Relaxed structures from a DFT study of these cases:
- Sb in place of one Al atom in the top plane of the Al-terminated Al3Ti(110) surface
- Sb in place of one Al atom 1.1 Å below the Al-terminated Al3Ti(110) surface
- Sb in place of one Al atom 4.0 Å below the Al-terminated Al3Ti(110) surface
- Sb in place of one Al atom 5.4 Å below the Al-terminated Al3Ti(110) surface

They can include metastable forms, forms that only their symmetry keeps from distorting, and reference structures, such as a clean host or a free molecule. Many lattices were held, and may come from another functional. Learned potentials proposed many of the starting structures, and made any amorphous part.

A slab (41 Al, 1 Sb and 12 Ti atoms), relaxed in rev-vdW-DF2 with the first 18 atoms held:
54
Lattice="9.1961 0 0 -4.0263 7.6053 0 0 0 24.3" pbc="T T F"
Al 4.598 0 5.5
Al 6.992 1.268 5.5
Al 0.191 2.535 5.5
Al 2.585 3.803 5.5
Al 4.979 5.07 5.5
Al -1.823 6.338 5.5
Ti 0 0 6.854
Al 2.394 1.268 6.854
Ti 4.789 2.535 6.854
Al -2.013 3.803 6.854
Ti 0.381 5.07 6.854
Al 2.776 6.338 6.854
Al 4.598 0 8.209
Al 6.992 1.268 8.209
Al 0.191 2.535 8.209
Al 2.585 3.803 8.209
Al 4.979 5.07 8.209
Al -1.823 6.338 8.209
Al 0 -0.001 9.568
Ti 2.394 1.267 9.622
Al 4.789 2.535 9.568
Ti -2.014 3.803 9.633
Al 0.381 5.07 9.568
Ti 2.777 6.337 9.633
Al 4.598 0.003 10.928
Al 6.993 1.267 10.932
Al 0.191 2.531 10.928
Al 2.586 3.8 10.935
Al 4.98 5.07 10.936
Al -1.823 6.339 10.935
Ti 9.186 0.005 12.283
Al 2.395 1.266 12.308
Ti 4.799 2.53 12.283
Al -2.009 3.804 12.326
Ti 0.382 5.07 12.273
Al 2.773 6.335 12.325
Al 4.598 0.004 13.605
Al 0.192 2.531 13.605
Al 2.576 3.809 13.643
Al 4.98 5.07 13.63
Al -1.813 6.331 13.643
Al 6.993 1.267 13.668
Ti 2.395 1.267 15.027
Ti 7.182 3.794 15.043
Ti 2.777 6.346 15.043
Al 4.75 2.565 15.132
Al -3.986 7.575 15.133
Al 0.382 5.07 15.187
Al 0.303 2.537 16.231
Al 0.461 7.603 16.231
Al 2.623 3.833 16.298
Al 4.98 5.07 16.279
Al -1.859 6.308 16.298
Sb 6.994 1.268 16.554

A slab (41 Al, 1 Sb and 12 Ti atoms), relaxed in rev-vdW-DF2 with the first 18 atoms held:
54
Lattice="9.1961 0 0 -4.0263 7.6053 0 0 0 24.3" pbc="T T F"
Al 4.598 0 5.5
Al 6.992 1.268 5.5
Al 0.191 2.535 5.5
Al 2.585 3.803 5.5
Al 4.979 5.07 5.5
Al -1.823 6.338 5.5
Ti 0 0 6.854
Al 2.394 1.268 6.854
Ti 4.789 2.535 6.854
Al -2.013 3.803 6.854
Ti 0.381 5.07 6.854
Al 2.776 6.338 6.854
Al 4.598 0 8.209
Al 6.992 1.268 8.209
Al 0.191 2.535 8.209
Al 2.585 3.803 8.209
Al 4.979 5.07 8.209
Al -1.823 6.338 8.209
Ti 2.394 1.267 9.618
Al 4.789 2.534 9.559
Ti 7.181 3.801 9.638
Al 0.381 5.069 9.586
Ti 2.776 6.338 9.638
Al 5.169 7.603 9.559
Al 6.992 1.266 10.936
Al 0.19 2.537 10.933
Al 2.581 3.803 10.933
Al 4.979 5.069 10.937
Al -1.82 6.335 10.934
Al 0.571 7.6 10.934
Al 2.394 1.265 12.291
Ti 4.794 2.538 12.251
Al -2.004 3.806 12.339
Al 2.765 6.33 12.339
Ti 5.162 7.6 12.251
Ti 0.38 5.069 12.354
Al 4.584 0.055 13.63
Al 6.991 1.267 13.639
Al 0.203 2.478 13.629
Al 2.622 3.758 13.629
Al 4.978 5.069 13.64
Al -1.864 6.379 13.63
Ti 2.393 1.267 15.011
Al 4.831 2.557 15.074
Ti -1.987 3.816 15.062
Ti 2.746 6.321 15.062
Al 5.124 7.581 15.074
Sb 0.38 5.068 15.445
Al 4.528 0.173 16.34
Al 6.99 1.266 16.296
Al 0.256 2.359 16.339
Al 2.69 3.648 16.34
Al 4.977 5.069 16.296
Al -1.931 6.49 16.339

A slab (41 Al, 1 Sb and 12 Ti atoms), relaxed in rev-vdW-DF2 with the first 18 atoms held:
54
Lattice="9.1961 0 0 -4.0263 7.6053 0 0 0 24.3" pbc="T T F"
Al 4.598 0 5.5
Al 6.992 1.268 5.5
Al 0.191 2.535 5.5
Al 2.585 3.803 5.5
Al 4.979 5.07 5.5
Al -1.823 6.338 5.5
Ti 0 0 6.854
Al 2.394 1.268 6.854
Ti 4.789 2.535 6.854
Al -2.013 3.803 6.854
Ti 0.381 5.07 6.854
Al 2.776 6.338 6.854
Al 4.598 0 8.209
Al 6.992 1.268 8.209
Al 0.191 2.535 8.209
Al 2.585 3.803 8.209
Al 4.979 5.07 8.209
Al -1.823 6.338 8.209
Ti 2.385 1.262 9.632
Al 4.788 2.535 9.553
Ti -2.004 3.808 9.632
Al 0.384 5.071 9.571
Ti 2.775 6.338 9.649
Al 5.167 7.603 9.571
Al 4.546 0.052 10.922
Al 6.978 1.34 10.922
Al 0.191 2.535 10.945
Al 2.599 3.73 10.922
Al 5.031 5.018 10.922
Al -1.822 6.337 10.945
Al 2.376 1.258 12.339
Ti 4.788 2.535 12.28
Al -1.996 3.812 12.339
Ti 0.386 5.073 12.286
Ti 5.164 7.602 12.285
Sb 2.775 6.338 12.363
Al 4.537 0.073 13.689
Al 6.964 1.358 13.688
Al 0.19 2.535 13.659
Al 2.611 3.712 13.688
Al 5.038 4.997 13.689
Al -1.823 6.338 13.658
Ti 2.387 1.264 15.077
Ti -2.009 3.806 15.077
Ti 2.774 6.337 15.076
Al 9.195 0 15.21
Al 0.379 5.07 15.211
Al 4.787 2.535 15.258
Al 6.996 1.262 16.326
Al 0.189 2.535 16.314
Al 2.578 3.808 16.326
Al 4.976 5.077 16.326
Al -1.825 6.338 16.314
Al 0.572 7.597 16.326

A slab (41 Al, 1 Sb and 12 Ti atoms), relaxed in rev-vdW-DF2 with the first 18 atoms held:
54
Lattice="9.1961 0 0 -4.0263 7.6053 0 0 0 24.3" pbc="T T F"
Al 4.598 0 5.5
Al 6.992 1.268 5.5
Al 0.191 2.535 5.5
Al 2.585 3.803 5.5
Al 4.979 5.07 5.5
Al -1.823 6.338 5.5
Ti 0 0 6.854
Al 2.394 1.268 6.854
Ti 4.789 2.535 6.854
Al -2.013 3.803 6.854
Ti 0.381 5.07 6.854
Al 2.776 6.338 6.854
Al 4.598 0 8.209
Al 6.992 1.268 8.209
Al 0.191 2.535 8.209
Al 2.585 3.803 8.209
Al 4.979 5.07 8.209
Al -1.823 6.338 8.209
Al 0.358 5.189 9.545
Al 5.193 7.486 9.545
Al 4.789 2.535 9.569
Ti 2.387 1.267 9.665
Ti -2.005 3.804 9.664
Ti 2.776 6.338 9.657
Al 6.915 1.225 10.953
Sb 0.191 2.535 10.995
Al 2.663 3.845 10.953
Al 4.993 5.076 10.957
Al -1.822 6.338 10.966
Al 0.558 7.6 10.957
Ti 0.005 0.006 12.294
Ti 4.789 2.535 12.281
Ti 0.377 5.064 12.294
Al 2.485 1.178 12.403
Al 7.093 3.893 12.403
Al 2.776 6.337 12.358
Al 6.995 1.28 13.667
Al 2.582 3.79 13.668
Al 4.955 5.083 13.686
Al -1.823 6.338 13.709
Al 0.597 7.592 13.686
Al 0.191 2.535 13.804
Ti 2.39 1.266 15.094
Ti -2.009 3.804 15.094
Ti 2.776 6.338 15.075
Al 9.194 0 15.232
Al 4.789 2.535 15.222
Al 0.384 5.07 15.232
Al 4.599 -0.001 16.334
Al 6.993 1.268 16.324
Al 2.584 3.803 16.325
Al 4.978 5.07 16.334
Al -1.823 6.338 16.349
Al 0.191 2.535 16.417
